Relaxed structures from a DFT study of these cases:
- an O vacancy with added N near the interface of amorphous Al2O3 on amorphous In3GaZn2O8
- an O vacancy near the interface of amorphous Al2O3 on amorphous In3GaZn2O8

They can include metastable forms and reference structures, such as a clean host or a free molecule. Learned potentials proposed many of the starting structures, and made any amorphous part.

A periodic cell (Al52Ga10In30NO157Zn20, net moment 1 μB), relaxed in r2SCAN:
270
Lattice="11 0 0 0 11 0 0 0 26.1985" pbc="T T T"
O 7.537 9.479 0.246
O 0.33 10.073 0.205
In 8.23 3.523 0.403
In 2.551 3.748 0.648
O 5.536 7.168 0.624
Zn 6.936 0.246 0.808
Zn 3.596 0.342 0.774
O 9.223 5.185 1.006
Ga 5.726 5.278 1.049
In 3.46 7.459 1.102
In 9.394 9.114 1.081
O 5.971 3.195 1.151
O 1.31 7.739 1.155
O 3.85 5.222 1.418
In 0.087 6.032 1.419
Zn 0.043 2.408 1.629
O 9.173 2.238 1.703
O 3.272 9.678 1.736
O 3.293 2.038 1.911
Zn 1.336 9.725 1.956
O 1.036 3.968 2.266
O 5.854 0.114 2.426
O 9.451 7.493 2.403
O 0.864 0.785 2.569
O 8.859 10.524 2.571
Zn 8.461 5.731 2.716
In 5.331 2.122 2.795
O 6.527 5.639 2.754
O 3.936 7.269 3.161
Zn 4.132 5.197 3.422
Ga 10.325 0.086 3.527
Ga 2.342 1.54 3.47
Zn 8.871 2.736 3.526
O 0.579 6.508 3.605
O 0.252 9.437 3.632
In 4.29 9.46 3.565
O 7.164 1.975 3.934
O 9.446 4.51 4.009
Ga 10.207 7.733 4.111
In 7.272 10.705 4.141
O 4.72 3.534 4.203
O 6.159 8.928 4.21
O 3.564 0.38 4.269
In 0.657 4.431 4.311
Zn 2.317 7.125 4.293
O 10.055 1.521 4.595
In 6.428 6.893 4.573
O 2.661 5.291 4.821
O 1.784 2.58 4.883
O 8.555 7.134 5.002
O 2.95 8.727 5.214
Zn 1.185 9.497 5.38
O 8.877 10.178 5.545
In 6.323 2.889 5.623
O 6.869 5.005 5.683
O 10.864 8.093 5.89
Zn 4.321 0.509 6.044
O 6.356 0.494 5.972
In 8.976 4.994 6.06
In 3.156 3.898 6.195
O 5.131 6.907 6.239
O 0.125 4.848 6.298
In 9.178 1.057 6.464
Zn 1.196 1.595 6.518
O 4.529 2.38 6.611
O 8.138 2.959 6.745
In 8.907 8.414 6.825
O 1.188 10.664 6.868
Zn 0.407 6.567 7.066
In 3.897 8.26 7.108
Zn 5.868 5.486 7.311
O 10.628 2.013 7.496
O 4.309 10.302 7.602
O 2.136 2.842 7.732
O 9.385 6.428 7.651
O 1.796 7.765 7.861
O 7.165 8.711 7.908
In 6.455 10.752 7.975
O 4.188 4.715 8.073
Ga 0.953 9.478 8.226
O 8.378 0.555 8.364
In 4.006 2.55 8.702
In 7.786 2.769 8.845
O 10.191 9.158 8.785
O 5.957 1.712 8.915
O 6.838 4.845 8.921
In 0.392 3.004 9.103
Zn 8.669 5.589 9.243
O 4.397 8.007 9.2
O 9.449 3.838 9.704
Zn 2.295 7.499 9.799
In 6.567 8.135 9.837
O 1.849 9.641 9.845
In 4.01 10.116 9.858
O 3.275 1.081 9.996
In 4.853 5.21 10.047
O 6.154 10.182 10.112
In 9.265 0.063 10.162
Ga 10.164 8.051 10.331
O 10.869 1.315 10.364
O 1.838 3.733 10.389
O 8.508 7.197 10.39
O 0.534 6.903 10.608
Zn 1.523 0.43 10.669
O 4.643 3.259 10.725
Zn 5.962 1.642 10.924
O 7.956 1.66 10.868
O 3.198 6.272 11.011
O 6.013 6.538 11.178
O 9.858 9.514 11.507
Ga 3.009 2.766 11.572
In 1.419 5.305 11.831
In 9.229 2.94 11.851
N 3.755 9.566 11.999
Zn 7.865 6.372 12.113
O 2.093 1.319 12.321
In 4.415 7.471 12.275
O 10.839 3.997 12.416
O 7.948 4.527 12.585
O 5.3 1.279 12.698
O 6.126 8.654 12.727
O 2.897 4.101 12.851
Zn 5.393 10.399 12.889
O 9.997 1.397 13.295
Ga 9.893 8.982 13.29
O 8.615 7.622 13.444
Ga 0.82 1.442 13.6
O 0.59 8.391 13.731
In 2.442 9.464 13.652
O 0.882 5.674 14.001
O 3.366 7.476 14.024
Al 10.942 4.227 14.143
Ga 5.871 2.098 14.219
O 5.67 3.941 14.244
Al 7.526 4.236 14.277
Zn 3.838 4.556 14.356
O 7.684 2.434 14.473
In 7.099 8.543 14.6
O 1.284 10.957 14.584
O 0.909 2.886 14.735
O 6.32 10.498 14.683
O 9.37 9.928 14.815
Al 0.733 7.096 14.938
O 9.423 4.51 15.01
In 9.121 1.087 15.211
O 7.267 5.723 15.354
O 3.028 9.38 15.724
O 10.172 7.265 15.832
O 5.218 1.602 15.934
O 4.025 5.771 15.932
Al 3.607 7.631 15.859
O 5.593 7.694 15.944
Al 8.955 5.969 15.956
O 1.883 6.885 16.23
Al 6.115 0.095 16.309
O 2.972 3.534 16.297
Al 9.739 8.969 16.303
Al 1.79 10.533 16.271
Al 5.752 5.864 16.392
Al 1.205 2.651 16.493
O 8.051 8.488 16.629
O 10.365 2.068 16.691
Al 2.343 5.197 16.705
O 7.805 0.411 16.795
O 2.029 1.151 16.889
O 0.254 9.729 16.943
Al 4.507 2.892 16.965
O 0.613 4.321 17.044
O 5.716 4.193 17.226
Al 9.761 3.586 17.406
O 5.463 9.865 17.395
O 8.869 5.169 17.532
Al 6.507 8.292 17.493
O 8.019 2.897 17.834
O 3.825 7.764 17.869
O 6.598 6.427 17.966
Al 7.242 4.468 18.118
O 2.559 10.272 18.225
Al 4.055 9.419 18.35
Al 7.892 1.242 18.351
O 4.179 2.051 18.461
O 2.516 5.317 18.459
Al 2.514 1.152 18.719
Al 0.802 9.64 18.682
O 1.403 2.593 18.827
Al 2.675 6.979 18.954
Al 1.075 4.39 19.094
O 6.439 0.631 19.167
O 10.17 3.512 19.197
O 1.295 8.02 19.169
O 6.788 8.575 19.248
O 10.119 9.117 19.286
O 9.299 0.908 19.376
O 0.005 5.778 19.451
O 0.754 0.227 19.573
Al 10.858 1.873 19.552
Al 7.177 6.843 19.693
O 7.468 4.77 19.872
Al 10.629 7.463 19.917
Al 5.044 1.58 19.973
Al 9.4 5.065 19.963
O 8.887 6.838 20.043
O 4.494 9.395 20.143
Al 6.342 10.03 20.291
Al 9.445 10.379 20.275
O 3.316 0.915 20.41
O 3.391 6.813 20.556
O 1.798 4.343 20.912
O 5.892 6.428 20.869
O 5.881 2.87 20.969
O 7.933 10.242 21.075
O 0.401 1.927 21.293
Al 6.101 4.673 21.319
Al 4.786 7.802 21.298
O 5.533 0.402 21.389
Al 0.916 0.214 21.478
Al 3.756 10.516 21.487
O 9.804 4.66 21.64
O 0.114 7.453 21.632
O 2.041 9.849 21.554
Al 2.906 5.528 21.651
O 10.373 10.43 21.753
O 6.126 8.819 21.973
Al 1.337 3.121 22.098
O 4.326 4.604 22.208
Al 6.472 1.711 22.304
Al 1.663 8.179 22.397
Al 0.075 5.778 22.535
O 3.586 8.295 22.589
O 8.135 2.308 22.691
Al 7.515 9.597 22.661
O 7.145 4.876 22.829
O 1.851 6.329 22.818
O 2.73 2.433 23.008
Al 8.781 4.108 22.979
O 0.605 4.069 23.345
O 3.946 10.932 23.3
O 0.984 0.438 23.445
Al 10.403 10.009 23.445
Al 4.107 3.425 23.516
O 8.932 8.912 23.481
O 6.992 0.101 23.572
O 5.551 2.41 23.688
O 9.779 5.899 23.78
Al 2.619 0.881 23.889
O 0.702 8.822 23.866
O 4.952 6.439 24.089
Al 6.503 5.77 24.238
Al 4.096 7.912 24.216
Al 8.507 1.514 24.262
Al 9.197 7.39 24.428
Al 5.375 10.806 24.353
O 9.795 0.332 24.578
O 9.306 3.366 24.603
O 7.502 7.121 24.849
O 5.34 9.102 24.822
Al 0.034 3.861 24.975
O 3.973 3.398 25.3
O 2.771 8.052 25.349
Al 0.5 0.615 25.365
O 2.32 0.633 25.566
Al 5.651 2.593 25.593
O 6.554 4.61 25.576
Al 0.978 8.415 25.627
O 7.425 1.791 25.654
O 5.155 0.771 25.83
O 10.221 7.777 25.804
Al 6.504 8.221 25.834
O 0.425 2.339 25.864
O 0.992 4.963 25.971

A periodic cell (Al52Ga10In30NO157Zn20, charge +1), relaxed in r2SCAN:
270
Lattice="11 0 0 0 11 0 0 0 26.1985" pbc="T T T"
O 0.327 10.074 0.21
O 7.534 9.479 0.252
In 8.24 3.516 0.398
In 2.553 3.754 0.646
O 5.545 7.165 0.635
Zn 6.921 0.241 0.805
Zn 3.591 0.344 0.77
O 9.219 5.181 1.018
Ga 5.731 5.274 1.052
In 3.468 7.46 1.101
In 9.395 9.122 1.075
O 5.974 3.197 1.161
O 1.318 7.743 1.161
O 3.854 5.223 1.425
In 0.079 6.046 1.406
Zn 0.049 2.418 1.619
O 9.181 2.233 1.707
O 3.276 9.682 1.737
O 3.302 2.041 1.916
Zn 1.34 9.72 1.954
O 1.045 3.966 2.272
O 5.856 0.109 2.442
O 9.447 7.5 2.403
O 0.869 0.791 2.563
O 8.86 10.521 2.579
Zn 8.457 5.736 2.719
In 5.333 2.124 2.801
O 6.521 5.634 2.772
O 3.945 7.277 3.167
Zn 4.135 5.201 3.42
Ga 10.333 0.097 3.51
Ga 2.345 1.54 3.463
Zn 8.879 2.736 3.523
O 0.578 6.515 3.605
O 0.255 9.445 3.637
In 4.296 9.469 3.559
O 7.17 1.98 3.937
O 9.445 4.509 4.015
Ga 10.209 7.741 4.104
In 7.276 10.702 4.137
O 4.717 3.535 4.225
O 3.565 0.384 4.276
In 0.657 4.442 4.305
Zn 2.318 7.133 4.281
O 6.148 8.935 4.257
O 10.063 1.516 4.604
In 6.421 6.893 4.575
O 2.66 5.298 4.82
O 1.791 2.578 4.886
O 8.553 7.128 5.002
O 2.945 8.735 5.217
Zn 1.183 9.507 5.384
In 6.335 2.885 5.627
O 8.865 10.174 5.558
O 6.867 5.003 5.711
O 10.863 8.098 5.89
Zn 4.332 0.508 6.04
O 6.369 0.51 5.979
In 8.98 5 6.056
In 3.179 3.879 6.154
O 5.115 6.883 6.245
O 0.128 4.847 6.3
In 9.173 1.05 6.457
Zn 1.191 1.606 6.505
O 4.538 2.375 6.628
O 8.151 2.96 6.759
In 8.906 8.407 6.814
O 1.161 10.682 6.875
Zn 0.413 6.57 7.052
In 3.896 8.264 7.096
Zn 5.855 5.478 7.321
O 10.631 2.047 7.472
O 4.316 10.303 7.6
O 2.128 2.846 7.721
O 9.389 6.429 7.651
O 1.795 7.774 7.855
O 7.16 8.709 7.889
In 6.463 10.751 7.97
O 4.19 4.702 8.099
Ga 0.95 9.48 8.23
O 8.383 0.568 8.365
In 4.001 2.553 8.704
O 10.191 9.165 8.79
O 5.952 1.709 8.927
In 7.781 2.763 8.853
O 6.829 4.854 8.937
In 0.387 3.018 9.109
Zn 8.679 5.585 9.235
O 4.394 8.008 9.197
O 9.445 3.832 9.703
Zn 2.3 7.48 9.775
In 6.567 8.124 9.806
O 1.859 9.639 9.851
In 4.017 10.115 9.851
O 3.276 1.078 9.987
In 4.87 5.195 10.075
O 6.166 10.173 10.107
In 9.26 0.055 10.162
O 10.869 1.311 10.335
Ga 10.166 8.049 10.326
O 1.854 3.734 10.379
O 8.509 7.195 10.378
O 0.538 6.897 10.593
Zn 1.521 0.433 10.655
O 4.651 3.237 10.752
Zn 5.953 1.618 10.928
O 7.946 1.65 10.877
O 3.202 6.267 11.005
O 6.012 6.566 11.194
O 9.861 9.516 11.5
Ga 2.998 2.768 11.582
In 1.413 5.311 11.825
In 9.22 2.929 11.86
N 3.82 9.601 12.015
Zn 7.878 6.362 12.095
O 2.087 1.314 12.313
In 4.399 7.467 12.274
O 10.849 3.973 12.397
O 7.935 4.522 12.557
O 5.295 1.238 12.712
O 6.098 8.671 12.786
O 2.893 4.107 12.851
Zn 5.385 10.38 12.962
O 9.994 1.38 13.289
Ga 9.892 9.002 13.285
O 8.586 7.652 13.406
Ga 0.816 1.439 13.599
In 2.442 9.473 13.649
O 0.587 8.4 13.713
O 0.863 5.683 13.97
O 3.346 7.487 14.014
Al 10.941 4.225 14.125
Ga 5.869 2.106 14.225
O 5.664 3.942 14.214
Al 7.524 4.243 14.256
O 7.682 2.436 14.449
Zn 3.823 4.535 14.378
In 7.128 8.536 14.643
O 1.288 10.957 14.583
O 0.908 2.888 14.726
O 6.332 10.507 14.679
O 9.356 9.923 14.818
Al 0.726 7.1 14.919
O 9.409 4.517 14.958
In 9.116 1.092 15.212
O 7.263 5.734 15.332
O 3.036 9.387 15.711
O 10.155 7.266 15.802
O 5.207 1.604 15.927
O 4.024 5.781 15.925
Al 8.957 5.95 15.939
Al 3.601 7.634 15.86
O 5.595 7.701 15.943
O 1.873 6.887 16.212
Al 6.105 0.104 16.319
O 2.974 3.545 16.281
Al 9.743 8.969 16.311
Al 1.798 10.536 16.278
Al 5.753 5.87 16.389
Al 1.198 2.655 16.489
O 8.05 8.505 16.645
O 10.359 2.073 16.679
Al 2.329 5.203 16.705
O 7.795 0.42 16.788
O 2.03 1.159 16.882
O 0.258 9.726 16.938
Al 4.501 2.898 16.967
O 0.607 4.324 17.03
O 5.721 4.194 17.207
Al 9.757 3.576 17.426
O 5.458 9.864 17.39
O 8.864 5.156 17.508
Al 6.501 8.292 17.506
O 8.016 2.891 17.843
O 3.818 7.768 17.861
O 6.598 6.427 17.961
Al 7.241 4.465 18.117
O 2.558 10.272 18.207
Al 7.888 1.236 18.357
Al 4.053 9.421 18.356
O 4.177 2.056 18.458
O 2.512 5.319 18.454
Al 2.509 1.155 18.72
Al 0.802 9.639 18.683
O 1.398 2.597 18.819
Al 2.678 6.979 18.959
Al 1.08 4.391 19.109
O 6.433 0.624 19.163
O 10.167 3.51 19.207
O 1.297 8.02 19.168
O 6.783 8.571 19.254
O 10.12 9.115 19.281
O 9.302 0.9 19.371
O 0.002 5.775 19.451
O 0.763 0.229 19.568
Al 10.859 1.87 19.559
Al 7.178 6.837 19.698
O 7.47 4.774 19.869
Al 10.631 7.462 19.92
Al 5.042 1.58 19.973
Al 9.4 5.065 19.978
O 8.889 6.838 20.044
O 4.491 9.394 20.143
Al 6.34 10.026 20.302
Al 9.443 10.373 20.276
O 3.318 0.912 20.404
O 3.394 6.809 20.556
O 1.803 4.34 20.912
O 5.894 6.426 20.874
O 5.881 2.871 20.966
O 7.933 10.242 21.079
O 0.405 1.925 21.293
Al 6.096 4.672 21.326
Al 4.787 7.8 21.302
O 5.533 0.404 21.391
Al 0.918 0.212 21.481
Al 3.757 10.516 21.49
O 0.116 7.451 21.634
O 2.044 9.848 21.555
O 9.804 4.659 21.651
Al 2.908 5.527 21.656
O 10.375 10.424 21.75
O 6.125 8.823 21.973
Al 1.341 3.119 22.101
O 4.328 4.603 22.213
Al 6.469 1.714 22.303
Al 1.665 8.178 22.4
Al 0.078 5.778 22.544
O 3.588 8.291 22.591
O 8.134 2.301 22.691
Al 7.518 9.593 22.666
O 7.146 4.871 22.832
O 1.853 6.328 22.82
O 2.734 2.429 23.009
Al 8.777 4.094 22.982
O 0.613 4.069 23.346
O 3.947 10.93 23.303
O 0.983 0.436 23.444
Al 10.405 10.006 23.444
Al 4.108 3.423 23.521
O 8.935 8.908 23.484
O 6.998 0.099 23.58
O 5.553 2.408 23.692
O 9.791 5.897 23.794
Al 2.619 0.877 23.889
O 0.705 8.821 23.869
O 4.957 6.438 24.099
Al 6.507 5.766 24.243
Al 4.099 7.91 24.218
Al 8.493 1.492 24.26
Al 9.202 7.386 24.434
Al 5.376 10.805 24.357
O 9.794 0.325 24.579
O 9.305 3.364 24.605
O 5.343 9.1 24.826
O 7.508 7.116 24.855
Al 0.032 3.864 24.972
O 3.974 3.398 25.305
Al 0.496 0.616 25.363
O 2.775 8.052 25.353
O 2.316 0.631 25.566
Al 5.654 2.596 25.597
O 6.555 4.603 25.579
Al 0.983 8.416 25.628
O 7.424 1.788 25.66
O 5.157 0.769 25.837
O 10.227 7.771 25.813
Al 6.506 8.216 25.836
O 0.427 2.342 25.861
O 0.988 4.964 25.976

A periodic cell (Al52Ga10In30NO157Zn20, charge +3), relaxed in r2SCAN:
270
Lattice="11 0 0 0 11 0 0 0 26.1985" pbc="T T T"
O 0.344 10.133 0.196
In 8.266 3.51 0.319
O 7.536 9.461 0.251
O 5.575 7.106 0.629
Zn 3.58 0.321 0.743
In 2.578 3.705 0.679
Zn 6.856 0.2 0.804
Ga 5.732 5.22 1.066
O 9.19 5.172 1.07
In 3.499 7.456 1.109
In 9.405 9.233 1.092
O 5.981 3.172 1.175
O 1.355 7.832 1.175
In 10.944 6.28 1.296
O 3.852 5.208 1.443
Zn 0.054 2.314 1.564
O 9.191 2.285 1.706
O 3.315 9.664 1.711
O 3.386 1.982 1.851
Zn 1.373 9.781 1.967
O 9.395 7.549 2.392
O 5.877 0.072 2.476
O 1.314 3.457 2.505
O 0.88 0.717 2.584
O 8.869 10.592 2.6
In 5.317 2.091 2.821
O 6.497 5.615 2.808
Zn 8.43 5.725 2.758
O 3.971 7.281 3.18
Ga 2.282 1.731 3.386
Zn 4.146 5.213 3.429
Zn 8.885 2.72 3.524
O 0.556 6.466 3.51
Ga 10.356 0.073 3.57
O 0.237 9.403 3.642
In 4.29 9.543 3.555
O 7.173 1.992 3.935
O 9.448 4.487 4.022
Ga 10.205 7.717 4.084
O 3.575 0.495 4.215
O 4.706 3.54 4.244
Zn 2.298 7.14 4.218
In 7.28 10.698 4.151
In 0.656 4.425 4.284
O 6.107 8.959 4.341
O 10.08 1.528 4.622
In 6.39 6.909 4.568
O 2.638 5.312 4.807
O 1.814 2.565 4.993
O 8.54 7.106 4.981
O 2.921 8.752 5.182
Zn 1.16 9.499 5.393
In 6.345 2.886 5.633
O 8.888 10.174 5.551
O 6.861 5.008 5.747
O 10.862 8.057 5.867
Zn 4.319 0.538 5.99
O 6.383 0.542 5.977
In 3.19 3.878 6.126
In 8.982 5 6.057
O 5.073 6.844 6.237
O 0.128 4.856 6.284
In 9.192 1.045 6.467
Zn 1.202 1.613 6.557
O 4.548 2.39 6.651
O 8.174 2.961 6.763
In 8.91 8.394 6.799
O 1.085 10.691 6.876
Zn 0.426 6.564 7.053
In 3.882 8.279 7.058
Zn 5.826 5.473 7.327
O 10.636 2.11 7.474
O 9.391 6.423 7.648
O 4.31 10.316 7.556
O 2.12 2.878 7.754
O 1.79 7.793 7.841
O 7.151 8.703 7.852
In 6.461 10.752 7.948
O 4.18 4.711 8.116
Ga 0.94 9.487 8.246
O 8.388 0.572 8.361
In 4.003 2.551 8.712
O 10.181 9.159 8.784
O 5.953 1.708 8.936
In 7.783 2.751 8.856
O 6.81 4.859 8.923
In 0.374 3.042 9.162
Zn 8.674 5.582 9.228
O 4.386 8.012 9.165
O 9.424 3.834 9.713
Zn 2.307 7.473 9.753
In 6.565 8.116 9.77
In 4.027 10.106 9.816
O 1.87 9.633 9.858
O 3.284 1.062 9.971
In 4.871 5.19 10.101
O 6.169 10.164 10.08
In 9.255 0.049 10.167
O 10.891 1.278 10.289
Ga 10.162 8.046 10.321
O 1.865 3.748 10.393
O 8.503 7.192 10.363
O 0.539 6.894 10.569
Zn 1.543 0.433 10.657
O 4.649 3.228 10.762
Zn 5.95 1.605 10.931
O 7.944 1.643 10.88
O 3.2 6.272 11
O 6.007 6.589 11.191
O 9.864 9.514 11.492
Ga 3 2.79 11.604
In 1.399 5.33 11.827
In 9.177 2.933 11.903
N 3.844 9.611 12.019
Zn 7.876 6.375 12.086
O 2.089 1.328 12.307
In 4.389 7.452 12.282
O 10.842 3.961 12.377
O 7.902 4.537 12.543
O 5.283 1.239 12.718
O 6.053 8.698 12.803
O 2.9 4.138 12.859
Zn 5.375 10.397 12.993
O 9.993 1.377 13.285
Ga 9.886 9.023 13.283
O 8.551 7.691 13.38
Ga 0.812 1.445 13.598
O 0.581 8.408 13.705
In 2.441 9.471 13.661
O 0.847 5.694 13.95
O 3.337 7.492 14.018
Al 10.931 4.231 14.105
Ga 5.869 2.119 14.229
O 5.656 3.951 14.215
Al 7.514 4.264 14.252
O 7.686 2.448 14.414
Zn 3.814 4.534 14.408
O 1.298 10.967 14.578
O 0.902 2.901 14.719
In 7.125 8.545 14.662
O 6.334 10.522 14.679
O 9.354 9.936 14.818
O 9.395 4.535 14.916
Al 0.718 7.105 14.912
In 9.109 1.106 15.216
O 7.258 5.752 15.329
O 3.036 9.392 15.712
O 10.142 7.274 15.784
O 5.206 1.615 15.923
O 4.026 5.793 15.94
Al 8.958 5.946 15.93
Al 3.599 7.638 15.873
O 5.597 7.711 15.953
O 1.864 6.885 16.206
Al 6.099 0.117 16.326
O 2.972 3.556 16.274
Al 9.744 8.977 16.309
Al 1.797 10.543 16.283
Al 5.758 5.88 16.4
Al 1.186 2.662 16.484
O 10.351 2.09 16.681
Al 2.322 5.209 16.716
O 8.05 8.527 16.651
O 7.788 0.439 16.787
O 2.019 1.17 16.883
O 0.259 9.729 16.938
Al 4.503 2.912 16.965
O 0.604 4.325 17.058
O 5.73 4.201 17.213
O 5.46 9.873 17.396
Al 9.757 3.577 17.467
O 8.87 5.153 17.495
Al 6.508 8.302 17.516
O 8.02 2.894 17.873
O 3.814 7.778 17.859
O 6.614 6.432 17.972
Al 7.253 4.474 18.126
O 2.556 10.275 18.202
Al 7.891 1.235 18.367
O 4.175 2.057 18.447
Al 4.056 9.43 18.362
O 2.507 5.324 18.465
Al 2.508 1.156 18.716
Al 0.802 9.638 18.683
O 1.394 2.592 18.838
Al 2.684 6.985 18.958
Al 1.087 4.381 19.125
O 6.439 0.615 19.177
O 1.295 8.015 19.174
O 10.163 3.514 19.254
O 6.801 8.575 19.263
O 10.121 9.106 19.284
O 9.304 0.897 19.383
O 0.009 5.761 19.52
O 0.766 0.225 19.58
Al 10.861 1.866 19.581
Al 7.195 6.843 19.706
O 7.494 4.776 19.885
Al 10.64 7.465 19.931
Al 5.039 1.571 19.951
Al 9.404 5.055 20.065
O 8.904 6.837 20.095
O 4.503 9.392 20.148
Al 6.353 10.022 20.314
Al 9.447 10.366 20.279
O 3.335 0.9 20.392
O 3.415 6.806 20.544
O 5.883 2.875 20.936
O 1.809 4.327 20.919
O 5.908 6.423 20.876
O 7.945 10.227 21.101
O 0.402 1.924 21.315
Al 6.095 4.676 21.317
Al 4.797 7.793 21.298
O 5.54 0.4 21.409
Al 0.924 0.207 21.483
Al 3.768 10.513 21.49
Al 2.936 5.508 21.625
O 0.153 7.437 21.65
O 2.06 9.848 21.564
O 10.393 10.395 21.746
O 9.781 4.666 21.764
O 6.133 8.804 21.972
Al 1.365 3.104 22.121
O 4.341 4.585 22.201
Al 6.418 1.74 22.263
Al 1.709 8.192 22.417
Al 0.135 5.755 22.608
O 3.611 8.279 22.599
O 8.113 2.17 22.715
Al 7.545 9.515 22.663
O 7.155 4.803 22.823
O 1.9 6.339 22.789
Al 8.711 3.896 22.95
O 2.772 2.398 22.98
O 3.952 10.896 23.314
O 0.985 0.434 23.443
O 0.717 4.081 23.388
Al 10.432 9.98 23.436
Al 4.115 3.416 23.524
O 8.976 8.86 23.479
O 7.019 10.981 23.644
O 5.56 2.39 23.689
Al 2.631 0.869 23.883
O 0.737 8.821 23.882
O 10.106 5.989 24.001
O 5 6.399 24.076
Al 8.329 1.207 24.239
Al 6.546 5.72 24.241
Al 4.124 7.858 24.218
Al 5.366 10.733 24.369
Al 9.269 7.391 24.487
O 9.778 0.269 24.564
O 9.29 3.517 24.597
O 5.358 9.038 24.842
O 7.566 7.064 24.857
Al 10.998 3.993 24.98
Al 0.481 0.661 25.32
O 3.978 3.389 25.304
O 2.797 8.016 25.349
O 2.305 0.689 25.56
Al 5.653 2.581 25.607
O 6.549 4.554 25.573
Al 1.034 8.489 25.644
O 7.43 1.746 25.666
O 5.164 0.734 25.825
O 0.358 2.377 25.82
Al 6.542 8.161 25.841
O 10.247 7.835 25.896
O 0.949 4.922 26.186
